Relaxed structures: P6/mmm NbAu2(10-10) on I41/amd GdVO4(100)

7 cells of NbAu2(10-10) on 2 of GdVO4(100), with [1-21-6] along [010]; the film is strained by +2.2% and −0.6% in the plane and −0.6% along its normal. The learned potential PET-MAD placed the film on the substrate, for up to three pairs of terminations. DFT then relaxed up to 6 Å on each side of the interface, with the rest of the substrate held and the rest of the film rigid, and the same atoms of each slab alone.

The interface (42 Au, 24 Gd, 21 Nb, 96 O and 24 V atoms), relaxed in r2SCAN+rVV10:
207
Lattice="0 7.1589 0 -12.6334 0 0 0 0 46.08" pbc="T T F"
O -6.734 0 7.064
O -0.417 0 7.064
O -7.475 3.576 7.064
O -1.158 3.576 7.064
O -9.034 1.302 8.195
O -2.718 1.302 8.195
O -11.49 2.271 8.195
O -5.173 2.271 8.195
V -12.632 3.577 8.248
V -6.315 3.577 8.248
O -11.491 4.884 8.19
O -5.174 4.884 8.19
O -9.031 5.85 8.193
O -2.715 5.85 8.193
V -7.893 7.156 8.25
V -1.576 7.156 8.25
Gd -9.424 3.575 8.381
Gd -3.107 3.575 8.381
Gd -11.102 7.156 8.38
Gd -4.786 7.156 8.38
O -7.388 3.579 9.621
O -1.071 3.579 9.621
O -6.82 7.153 9.623
O -0.503 7.153 9.623
O -9.945 3.58 10.546
O -3.628 3.58 10.546
O -10.581 7.155 10.547
O -4.264 7.155 10.547
Gd -7.889 3.579 11.838
Gd -1.572 3.579 11.838
Gd -6.32 7.158 11.84
Gd -0.004 7.158 11.84
V -9.466 0 11.852
V -3.15 0 11.852
O -8.38 1.313 11.861
O -2.063 1.313 11.861
O -12.145 2.265 11.861
O -5.828 2.265 11.861
V -11.06 3.579 11.851
V -4.744 3.579 11.851
O -12.149 4.891 11.862
O -5.832 4.891 11.862
O -8.38 5.845 11.866
O -2.064 5.845 11.866
O -10.567 0 13.151
O -4.25 0 13.151
O -9.962 3.579 13.151
O -3.646 3.579 13.151
O -6.804 0 14.098
O -0.487 0 14.098
O -7.409 3.579 14.098
O -1.092 3.579 14.098
Gd -11.054 0 15.414
V -7.896 0 15.414
Gd -4.737 0 15.414
V -1.579 0 15.414
O -8.988 1.316 15.414
O -2.671 1.316 15.414
O -11.541 2.263 15.414
O -5.225 2.263 15.414
Gd -9.475 3.579 15.414
V -6.317 3.579 15.414
Gd -3.158 3.579 15.414
V 0 3.579 15.414
O -11.541 4.895 15.414
O -5.225 4.895 15.414
O -8.988 5.843 15.414
O -2.671 5.843 15.414
O -6.804 0 16.73
O -0.487 0 16.73
O -7.409 3.579 16.73
O -1.092 3.579 16.73
O -10.567 0 17.678
O -4.25 0 17.678
O -9.962 3.579 17.678
O -3.646 3.579 17.678
V -9.475 0 18.994
Gd -6.317 0 18.994
V -3.158 0 18.994
Gd 0 0 18.994
O -8.383 1.316 18.994
O -2.066 1.316 18.994
O -12.146 2.263 18.994
O -5.83 2.263 18.994
V -11.054 3.579 18.994
Gd -7.896 3.579 18.994
V -4.737 3.579 18.994
Gd -1.579 3.579 18.994
O -12.146 4.895 18.994
O -5.83 4.895 18.994
O -8.383 5.843 18.994
O -2.066 5.843 18.994
O -10.567 0 20.31
O -4.25 0 20.31
O -9.962 3.579 20.31
O -3.646 3.579 20.31
O -6.804 0 21.257
O -0.487 0 21.257
O -7.409 3.579 21.257
O -1.092 3.579 21.257
O -2.677 1.332 22.442
O -8.999 1.3 22.494
O -11.521 2.269 22.521
V -7.902 0.001 22.555
Gd -4.715 0.047 22.572
V -1.567 0.051 22.569
O -5.25 2.31 22.57
Gd -9.498 3.54 22.558
V -6.338 3.618 22.582
Gd -3.166 3.593 22.57
V -0.012 3.552 22.568
O -11.544 4.872 22.643
O -5.242 4.931 22.617
O -2.642 5.875 22.641
Gd -11.047 7.158 22.585
O -8.972 5.82 22.66
O -1.141 3.413 23.842
O -6.838 0.126 23.885
O -0.446 0.22 23.869
O -7.456 3.595 23.896
O -10.465 0.221 24.847
O -4.203 0.483 24.776
O -3.616 3.398 24.863
O -9.864 3.013 25.049
O -12.278 4.885 25.445
O -2.003 5.986 25.566
O -5.966 5.072 25.729
V -3.005 0.085 26.036
Gd -6.131 0.303 26.031
V -9.351 0.996 26.014
V -11.179 3.722 26.025
V -4.815 3.851 26.039
Gd -8.065 4.268 26.046
Gd -12.381 7.093 26.031
Gd -1.655 3.742 26.076
O -12.362 2.414 26.422
O -8.242 6.641 26.456
O -7.899 2.041 26.588
O -1.952 1.37 26.691
O -10.078 4.945 26.829
O -5.494 2.434 27.069
O -4.341 6.763 27.104
O -3.614 4.369 27.305
O -10.525 0.991 27.424
Nb -11.946 2.415 28.445
Nb -8.873 7.045 28.416
Nb -7.096 1.842 28.598
Au -0.57 5.247 28.579
Nb -1.627 0.831 28.673
Nb -4.976 3.643 28.721
Nb -10.488 4.64 28.694
Nb -3.341 6.022 28.677
Au -7.758 4.402 29.345
Au -6.023 6.418 29.6
Au -2.269 3.394 29.798
Au -11.559 7.091 29.841
Au -4.175 1.289 29.877
Au -9.567 2.315 29.912
Au -7.786 0.688 31.148
Au -0.538 1.736 31.149
Au -11.558 3.876 31.143
Au -9.524 5.753 31.128
Au -6.095 2.846 31.16
Au -4.213 4.872 31.157
Au -2.281 6.798 31.172
Nb -10.506 1.209 32.434
Nb -3.286 2.296 32.449
Nb -6.895 5.349 32.433
Nb -5.096 0.238 32.458
Nb -8.698 3.287 32.483
Nb -1.489 4.291 32.462
Nb -12.305 6.355 32.494
Au -7.798 0.729 33.837
Au -0.579 1.751 33.837
Au -5.993 2.774 33.837
Au -11.408 3.797 33.837
Au -4.189 4.82 33.837
Au -9.603 5.842 33.837
Au -2.384 6.865 33.837
Au -11.406 0.217 35.088
Au -4.187 1.24 35.088
Au -9.602 2.263 35.088
Au -2.382 3.285 35.088
Au -7.797 4.308 35.088
Au -0.578 5.331 35.088
Au -5.992 6.353 35.088
Nb -1.48 0.727 36.487
Nb -6.894 1.75 36.487
Nb -12.309 2.772 36.487
Nb -5.09 3.795 36.487
Nb -10.504 4.818 36.487
Nb -3.285 5.84 36.487
Nb -8.699 6.863 36.487
Au -11.404 0.216 37.76
Au -4.185 1.239 37.76
Au -9.599 2.261 37.76
Au -2.38 3.284 37.76
Au -7.794 4.307 37.76
Au -0.575 5.329 37.76
Au -5.989 6.352 37.76
Au -7.787 0.737 39.083
Au -0.568 1.76 39.083
Au -5.982 2.782 39.083
Au -11.396 3.805 39.083
Au -4.177 4.828 39.083
Au -9.592 5.85 39.083
Au -2.373 6.873 39.083

The strained slab of P6/mmm NbAu2(10-10) alone (42 Au and 21 Nb atoms), relaxed in r2SCAN+rVV10:
63
Lattice="0 7.1589 0 -12.6334 0 0 0 0 24" pbc="T T F"
Nb -1.434 0.693 6.803
Nb -6.848 1.716 6.805
Nb -12.268 2.733 6.805
Nb -5.047 3.758 6.803
Nb -10.455 4.787 6.804
Nb -3.24 5.805 6.805
Nb -8.659 6.824 6.803
Au -11.362 0.18 7.672
Au -4.142 1.203 7.67
Au -9.557 2.226 7.667
Au -2.339 3.249 7.67
Au -7.752 4.271 7.671
Au -0.533 5.293 7.668
Au -5.948 6.317 7.669
Au -7.752 0.692 9.244
Au -0.533 1.715 9.245
Au -5.947 2.737 9.245
Au -11.361 3.76 9.243
Au -4.143 4.783 9.244
Au -9.557 5.805 9.245
Au -2.337 6.828 9.244
Nb -5.043 0.181 10.492
Nb -10.458 1.204 10.492
Nb -3.239 2.226 10.492
Nb -8.653 3.249 10.492
Nb -1.434 4.272 10.492
Nb -6.848 5.295 10.492
Nb -12.263 6.317 10.492
Au -7.75 0.693 11.909
Au -0.531 1.715 11.909
Au -5.945 2.738 11.909
Au -11.359 3.761 11.909
Au -4.14 4.784 11.909
Au -9.555 5.806 11.909
Au -2.336 6.829 11.909
Au -11.358 0.181 13.16
Au -4.139 1.204 13.16
Au -9.553 2.227 13.16
Au -2.334 3.249 13.16
Au -7.748 4.272 13.16
Au -0.529 5.295 13.16
Au -5.944 6.317 13.16
Nb -1.432 0.691 14.559
Nb -6.846 1.714 14.559
Nb -12.26 2.736 14.559
Nb -5.041 3.759 14.559
Nb -10.456 4.782 14.559
Nb -3.237 5.804 14.559
Nb -8.651 6.827 14.559
Au -11.355 0.18 15.832
Au -4.136 1.203 15.832
Au -9.551 2.225 15.832
Au -2.332 3.248 15.832
Au -7.746 4.271 15.832
Au -0.527 5.293 15.832
Au -5.941 6.316 15.832
Au -7.739 0.701 17.155
Au -0.519 1.724 17.155
Au -5.934 2.746 17.155
Au -11.348 3.769 17.155
Au -4.129 4.792 17.155
Au -9.543 5.814 17.155
Au -2.324 6.837 17.155

The interface (42 Au, 24 Gd, 21 Nb, 96 O and 24 V atoms), relaxed in r2SCAN+rVV10:
207
Lattice="0 7.1589 0 -12.6334 0 0 0 0 46.08" pbc="T T F"
O -6.734 0 6.727
O -0.417 0 6.727
O -7.475 3.576 6.727
O -1.158 3.576 6.727
O -9.034 1.302 7.858
O -2.718 1.302 7.858
O -11.49 2.271 7.858
O -5.173 2.271 7.858
V -12.632 3.577 7.911
V -6.315 3.577 7.911
O -11.491 4.884 7.853
O -5.174 4.884 7.853
O -9.031 5.85 7.856
O -2.715 5.85 7.856
V -7.893 7.156 7.913
V -1.576 7.156 7.913
Gd -9.424 3.575 8.044
Gd -3.107 3.575 8.044
Gd -11.102 7.156 8.043
Gd -4.786 7.156 8.043
O -7.388 3.579 9.284
O -1.071 3.579 9.284
O -6.82 7.153 9.286
O -0.503 7.153 9.286
O -9.945 3.58 10.209
O -3.628 3.58 10.209
O -10.581 7.155 10.21
O -4.264 7.155 10.21
V -9.466 0 11.515
V -3.15 0 11.515
O -8.38 1.313 11.524
O -2.063 1.313 11.524
O -12.145 2.265 11.524
O -5.828 2.265 11.524
V -11.06 3.579 11.514
Gd -7.889 3.579 11.501
V -4.744 3.579 11.514
Gd -1.572 3.579 11.501
O -12.149 4.891 11.525
O -5.832 4.891 11.525
O -8.38 5.845 11.529
O -2.064 5.845 11.529
Gd -6.32 7.158 11.503
Gd -0.004 7.158 11.503
O -10.567 0 12.814
O -4.25 0 12.814
O -9.962 3.579 12.814
O -3.646 3.579 12.814
O -6.804 0 13.761
O -0.487 0 13.761
O -7.409 3.579 13.761
O -1.092 3.579 13.761
Gd -11.054 0 15.077
V -7.896 0 15.077
Gd -4.737 0 15.077
V -1.579 0 15.077
O -8.988 1.316 15.077
O -2.671 1.316 15.077
O -11.541 2.263 15.077
O -5.225 2.263 15.077
Gd -9.475 3.579 15.077
V -6.317 3.579 15.077
Gd -3.158 3.579 15.077
V 0 3.579 15.077
O -11.541 4.895 15.077
O -5.225 4.895 15.077
O -8.988 5.843 15.077
O -2.671 5.843 15.077
O -6.804 0 16.393
O -0.487 0 16.393
O -7.409 3.579 16.393
O -1.092 3.579 16.393
O -10.567 0 17.341
O -4.25 0 17.341
O -9.962 3.579 17.341
O -3.646 3.579 17.341
V -9.475 0 18.657
Gd -6.317 0 18.657
V -3.158 0 18.657
Gd 0 0 18.657
O -8.383 1.316 18.657
O -2.066 1.316 18.657
O -12.146 2.263 18.657
O -5.83 2.263 18.657
V -11.054 3.579 18.657
Gd -7.896 3.579 18.657
V -4.737 3.579 18.657
Gd -1.579 3.579 18.657
O -12.146 4.895 18.657
O -5.83 4.895 18.657
O -8.383 5.843 18.657
O -2.066 5.843 18.657
O -10.567 0 19.973
O -4.25 0 19.973
O -9.962 3.579 19.973
O -3.646 3.579 19.973
O -6.804 0 20.92
O -0.487 0 20.92
O -7.409 3.579 20.92
O -1.092 3.579 20.92
O -11.547 2.261 22.232
O -5.226 2.259 22.224
V -12.63 3.578 22.231
Gd -9.462 3.576 22.204
V -6.305 3.579 22.219
Gd -3.143 3.577 22.202
O -11.545 4.891 22.219
O -5.219 4.891 22.203
O -8.993 5.849 22.239
O -2.67 5.851 22.244
V -7.889 7.15 22.24
V -1.571 7.154 22.244
O -8.984 1.301 22.272
O -2.668 1.303 22.265
Gd -11.048 7.154 22.274
Gd -4.729 7.153 22.264
O -7.399 3.599 23.528
O -1.091 3.591 23.544
O -6.797 7.118 23.552
O -0.494 7.136 23.572
O -9.951 3.604 24.419
O -3.64 3.606 24.41
O -10.637 7.109 24.61
O -4.304 7.104 24.599
O -8.395 1.283 25.703
O -12.185 2.238 25.671
O -5.861 2.208 25.655
V -4.768 3.524 25.687
V -11.089 3.558 25.694
O -2.107 1.265 25.792
Gd -7.919 3.54 25.751
Gd -1.589 3.527 25.791
O -5.863 4.848 25.792
O -12.186 4.877 25.779
O -8.432 5.818 25.841
Gd -6.364 7.105 25.834
V -9.494 0.001 25.886
O -2.144 5.811 25.897
V -3.227 7.146 25.92
Gd -0.031 7.138 25.855
O -3.615 3.371 26.93
O -9.978 3.47 26.978
O -10.509 0.093 27.318
O -4.359 7.15 27.292
Au -1.626 5.677 28.396
Au -6.507 2.749 28.597
Au -7.456 0.188 28.747
Au -0.591 1.086 28.746
Au -8.61 4.771 28.682
Au -11.392 3.27 28.825
Au -4.014 4.173 28.895
Nb -4.707 7.064 29.331
Nb -10.373 0.293 29.38
Nb -8.771 2.354 30.123
Nb -1.243 3.561 30.12
Nb -6.359 5.113 30.075
Nb -12.189 5.774 30.132
Nb -2.998 1.694 30.188
Au -5.824 2.069 31.242
Au -9.501 5.216 31.238
Au -2.307 6.239 31.168
Au -7.693 0.083 31.462
Au -0.406 1.051 31.458
Au -11.283 3.151 31.471
Au -4.033 4.159 31.496
Au -7.647 3.662 32.6
Au -4.042 0.576 32.666
Au -9.471 1.634 32.723
Au -2.207 2.62 32.734
Au -0.507 4.754 32.681
Au -5.859 5.717 32.724
Au -11.211 6.697 32.708
Nb -1.342 0.075 34.04
Nb -6.756 1.098 34.04
Nb -12.171 2.121 34.04
Nb -4.951 3.143 34.04
Nb -10.366 4.166 34.04
Nb -3.147 5.189 34.04
Nb -8.561 6.211 34.04
Au -4.053 0.586 35.376
Au -9.467 1.609 35.376
Au -2.248 2.632 35.376
Au -7.662 3.654 35.376
Au -0.443 4.677 35.376
Au -5.858 5.7 35.376
Au -11.272 6.722 35.376
Au -7.652 0.084 36.652
Au -0.433 1.107 36.652
Au -5.847 2.129 36.652
Au -11.261 3.152 36.652
Au -4.042 4.175 36.652
Au -9.457 5.197 36.652
Au -2.237 6.22 36.652
Nb -10.372 0.587 38.017
Nb -3.153 1.61 38.017
Nb -8.567 2.632 38.017
Nb -1.348 3.655 38.017
Nb -6.762 4.678 38.017
Nb -12.176 5.7 38.017
Nb -4.957 6.723 38.017
Au -7.661 0.079 39.358
Au -0.442 1.102 39.358
Au -5.856 2.124 39.358
Au -11.271 3.147 39.358
Au -4.051 4.17 39.358
Au -9.466 5.192 39.358
Au -2.247 6.215 39.358

The strained slab of P6/mmm NbAu2(10-10) alone (42 Au and 21 Nb atoms), relaxed in r2SCAN+rVV10:
63
Lattice="0 7.1589 0 -12.6334 0 0 0 0 24" pbc="T T F"
Au -0.593 0.996 6.677
Au -6.008 2.019 6.677
Au -11.422 3.041 6.677
Au -4.203 4.064 6.677
Au -9.617 5.087 6.677
Au -2.398 6.109 6.677
Au -7.812 7.132 6.677
Nb -10.523 0.481 8.024
Nb -3.304 1.504 8.024
Nb -8.719 2.527 8.024
Nb -1.5 3.549 8.024
Nb -6.914 4.572 8.024
Nb -12.328 5.595 8.024
Nb -5.109 6.617 8.024
Au -0.597 0.992 9.367
Au -6.011 2.015 9.367
Au -11.425 3.038 9.367
Au -4.206 4.061 9.367
Au -9.621 5.083 9.367
Au -2.401 6.106 9.367
Au -7.816 7.129 9.367
Au -4.207 0.48 10.656
Au -9.621 1.503 10.656
Au -2.402 2.526 10.656
Au -7.816 3.548 10.656
Au -0.597 4.571 10.656
Au -6.012 5.594 10.656
Au -11.426 6.616 10.656
Nb -6.915 0.991 12.001
Nb -12.329 2.013 12.001
Nb -5.11 3.036 12.001
Nb -10.525 4.059 12.001
Nb -3.305 5.081 12.001
Nb -8.72 6.104 12.001
Nb -1.501 7.127 12.001
Au -4.212 0.479 13.337
Au -9.626 1.502 13.337
Au -2.407 2.524 13.337
Au -7.821 3.547 13.337
Au -0.602 4.57 13.337
Au -6.016 5.592 13.337
Au -11.431 6.615 13.337
Au -0.592 0.999 14.613
Au -6.006 2.022 14.613
Au -11.42 3.045 14.613
Au -4.201 4.067 14.613
Au -9.616 5.09 14.613
Au -2.396 6.113 14.613
Au -7.811 7.135 14.613
Nb -10.53 0.48 15.978
Nb -3.311 1.502 15.978
Nb -8.726 2.525 15.978
Nb -1.507 3.548 15.978
Nb -6.921 4.57 15.978
Nb -12.335 5.593 15.978
Nb -5.116 6.616 15.978
Au -0.601 0.994 17.319
Au -6.015 2.017 17.319
Au -11.43 3.04 17.319
Au -4.21 4.062 17.319
Au -9.625 5.085 17.319
Au -2.406 6.108 17.319
Au -7.82 7.13 17.319

The interface (42 Au, 24 Gd, 21 Nb, 96 O and 24 V atoms), relaxed in r2SCAN+rVV10:
207
Lattice="0 7.1589 0 -12.6334 0 0 0 0 46.08" pbc="T T F"
O -6.734 0 6.859
O -0.417 0 6.859
O -7.475 3.576 6.859
O -1.158 3.576 6.859
O -9.034 1.302 7.991
O -2.718 1.302 7.991
O -11.49 2.271 7.99
O -5.173 2.271 7.99
V -12.632 3.577 8.043
V -6.315 3.577 8.043
O -11.491 4.884 7.985
O -5.174 4.884 7.985
O -9.031 5.85 7.988
O -2.715 5.85 7.988
V -7.893 7.156 8.045
V -1.576 7.156 8.045
Gd -9.424 3.575 8.176
Gd -3.107 3.575 8.176
Gd -11.102 7.156 8.175
Gd -4.786 7.156 8.175
O -7.388 3.579 9.417
O -1.071 3.579 9.417
O -6.82 7.153 9.418
O -0.503 7.153 9.418
O -9.945 3.58 10.342
O -3.628 3.58 10.342
O -10.581 7.155 10.343
O -4.264 7.155 10.343
V -9.466 0 11.648
V -3.15 0 11.648
V -11.06 3.579 11.647
Gd -7.889 3.579 11.633
V -4.744 3.579 11.647
Gd -1.572 3.579 11.633
Gd -6.32 7.158 11.635
Gd -0.004 7.158 11.635
O -8.38 1.313 11.656
O -2.063 1.313 11.656
O -12.145 2.265 11.657
O -5.828 2.265 11.657
O -12.149 4.891 11.658
O -5.832 4.891 11.658
O -8.38 5.845 11.661
O -2.064 5.845 11.661
O -10.567 0 12.946
O -4.25 0 12.946
O -9.962 3.579 12.946
O -3.646 3.579 12.946
O -6.804 0 13.894
O -0.487 0 13.894
O -7.409 3.579 13.894
O -1.092 3.579 13.894
Gd -11.054 0 15.21
V -7.896 0 15.21
Gd -4.737 0 15.21
V -1.579 0 15.21
O -8.988 1.316 15.21
O -2.671 1.316 15.21
O -11.541 2.263 15.21
O -5.225 2.263 15.21
Gd -9.475 3.579 15.21
V -6.317 3.579 15.21
Gd -3.158 3.579 15.21
V 0 3.579 15.21
O -11.541 4.895 15.21
O -5.225 4.895 15.21
O -8.988 5.843 15.21
O -2.671 5.843 15.21
O -6.804 0 16.526
O -0.487 0 16.526
O -7.409 3.579 16.526
O -1.092 3.579 16.526
O -10.567 0 17.473
O -4.25 0 17.473
O -9.962 3.579 17.473
O -3.646 3.579 17.473
V -9.475 0 18.789
Gd -6.317 0 18.789
V -3.158 0 18.789
Gd 0 0 18.789
O -8.383 1.316 18.789
O -2.066 1.316 18.789
O -12.146 2.263 18.789
O -5.83 2.263 18.789
V -11.054 3.579 18.789
Gd -7.896 3.579 18.789
V -4.737 3.579 18.789
Gd -1.579 3.579 18.789
O -12.146 4.895 18.789
O -5.83 4.895 18.789
O -8.383 5.843 18.789
O -2.066 5.843 18.789
O -10.567 0 20.105
O -4.25 0 20.105
O -9.962 3.579 20.105
O -3.646 3.579 20.105
O -6.804 0 21.052
O -0.487 0 21.052
O -7.409 3.579 21.052
O -1.092 3.579 21.052
O -8.985 1.314 22.336
O -11.547 2.268 22.346
O -5.227 2.272 22.349
Gd -11.05 0.002 22.36
V -7.894 0.009 22.368
Gd -4.74 0.003 22.357
V -1.575 0.002 22.366
O -2.666 1.31 22.355
Gd -9.476 3.58 22.361
V -6.321 3.577 22.368
Gd -3.159 3.579 22.356
V -0.002 3.576 22.366
O -11.547 4.89 22.38
O -5.239 4.894 22.371
O -2.661 5.847 22.371
O -8.979 5.85 22.384
O -6.813 0.048 23.695
O -0.477 0.016 23.683
O -7.409 3.556 23.693
O -1.094 3.55 23.685
O -4.273 0.014 24.596
O -10.55 0.095 24.608
O -9.955 3.497 24.609
O -3.648 3.573 24.596
Gd -12.63 0 25.914
Gd -6.29 0.012 25.934
V -3.158 0.002 25.904
V -11.061 3.58 25.92
Gd -7.908 3.585 25.931
V -4.732 3.61 25.924
Gd -1.595 3.591 25.917
O -12.174 4.891 25.878
O -5.866 4.906 25.945
O -8.357 5.849 25.887
O -2.027 5.859 25.946
V -9.472 7.156 25.938
O -2.058 1.327 25.962
O -5.835 2.284 26.024
O -8.353 1.314 26.131
O -12.178 2.265 26.077
O -9.937 3.684 27.173
O -3.601 3.691 27.168
O -10.627 7.031 27.164
O -4.254 7.116 27.174
Au -7.714 1.102 28.866
Au -0.489 2.138 28.851
Au -2.301 0.128 28.993
Au -5.951 3.136 28.955
Au -11.27 4.116 29.047
Au -4.089 5.164 29.044
Au -9.576 6.289 29.059
Au -0.499 5.689 30.24
Au -11.413 0.641 30.326
Au -4.138 1.625 30.313
Au -9.483 2.555 30.331
Au -2.26 3.612 30.28
Au -7.758 4.675 30.25
Au -5.949 6.725 30.251
Nb -8.609 0.034 31.545
Nb -1.42 1.071 31.489
Nb -6.82 2.127 31.48
Nb -12.236 3.187 31.529
Nb -5.028 4.188 31.552
Nb -10.43 5.199 31.584
Nb -3.218 6.185 31.558
Au -7.723 4.671 32.948
Au -0.51 5.699 32.945
Au -5.92 6.722 32.946
Au -11.332 0.583 32.991
Au -4.116 1.605 32.991
Au -9.533 2.631 32.997
Au -2.316 3.65 32.961
Au -2.307 0.078 34.224
Au -7.721 1.101 34.224
Au -0.502 2.123 34.224
Au -5.916 3.146 34.224
Au -11.331 4.169 34.224
Au -4.112 5.192 34.224
Au -9.526 6.214 34.224
Nb -5.026 0.585 35.587
Nb -10.44 1.607 35.587
Nb -3.221 2.63 35.587
Nb -8.636 3.653 35.587
Nb -1.417 4.675 35.587
Nb -6.831 5.698 35.587
Nb -12.245 6.721 35.587
Au -2.318 0.076 36.868
Au -7.732 1.099 36.868
Au -0.513 2.121 36.868
Au -5.928 3.144 36.868
Au -11.342 4.167 36.868
Au -4.123 5.189 36.868
Au -9.537 6.212 36.868
Au -11.345 0.586 38.517
Au -4.125 1.608 38.517
Au -9.54 2.631 38.517
Au -2.321 3.654 38.517
Au -7.735 4.676 38.517
Au -0.516 5.699 38.517
Au -5.93 6.722 38.517
Nb -8.638 0.075 39.278
Nb -1.419 1.097 39.278
Nb -6.833 2.12 39.278
Nb -12.247 3.143 39.278
Nb -5.028 4.165 39.278
Nb -10.443 5.188 39.278
Nb -3.223 6.211 39.278

The strained slab of P6/mmm NbAu2(10-10) alone (42 Au and 21 Nb atoms), relaxed in r2SCAN+rVV10:
63
Lattice="0 7.1589 0 -12.6334 0 0 0 0 24" pbc="T T F"
Au -2.292 0.108 6.855
Au -7.706 1.13 6.855
Au -0.487 2.153 6.855
Au -5.901 3.176 6.855
Au -11.316 4.198 6.855
Au -4.096 5.221 6.855
Au -9.511 6.244 6.855
Au -11.351 0.577 8.158
Au -4.132 1.599 8.158
Au -9.546 2.622 8.158
Au -2.327 3.645 8.158
Au -7.742 4.667 8.158
Au -0.522 5.69 8.158
Au -5.937 6.713 8.158
Nb -8.627 0.079 9.403
Nb -1.408 1.101 9.403
Nb -6.823 2.124 9.402
Nb -12.238 3.147 9.403
Nb -5.018 4.169 9.403
Nb -10.432 5.192 9.402
Nb -3.214 6.215 9.403
Au -11.335 0.586 10.842
Au -4.116 1.608 10.842
Au -9.531 2.631 10.842
Au -2.312 3.654 10.842
Au -7.726 4.676 10.842
Au -0.507 5.699 10.842
Au -5.921 6.722 10.842
Au -2.306 0.08 12.094
Au -7.72 1.103 12.094
Au -0.501 2.126 12.094
Au -5.915 3.148 12.094
Au -11.329 4.171 12.094
Au -4.11 5.194 12.094
Au -9.525 6.216 12.094
Nb -5.025 0.587 13.457
Nb -10.439 1.609 13.457
Nb -3.22 2.632 13.457
Nb -8.634 3.655 13.457
Nb -1.415 4.677 13.457
Nb -6.83 5.7 13.457
Nb -12.244 6.723 13.457
Au -2.317 0.078 14.739
Au -7.731 1.101 14.739
Au -0.512 2.123 14.739
Au -5.926 3.146 14.739
Au -11.341 4.169 14.739
Au -4.122 5.191 14.739
Au -9.536 6.214 14.739
Au -11.343 0.588 16.387
Au -4.124 1.611 16.387
Au -9.539 2.633 16.387
Au -2.32 3.656 16.387
Au -7.734 4.679 16.387
Au -0.515 5.701 16.387
Au -5.929 6.724 16.387
Nb -8.636 0.077 17.148
Nb -1.417 1.099 17.148
Nb -6.832 2.122 17.148
Nb -12.246 3.145 17.148
Nb -5.027 4.168 17.148
Nb -10.441 5.19 17.148
Nb -3.222 6.213 17.148
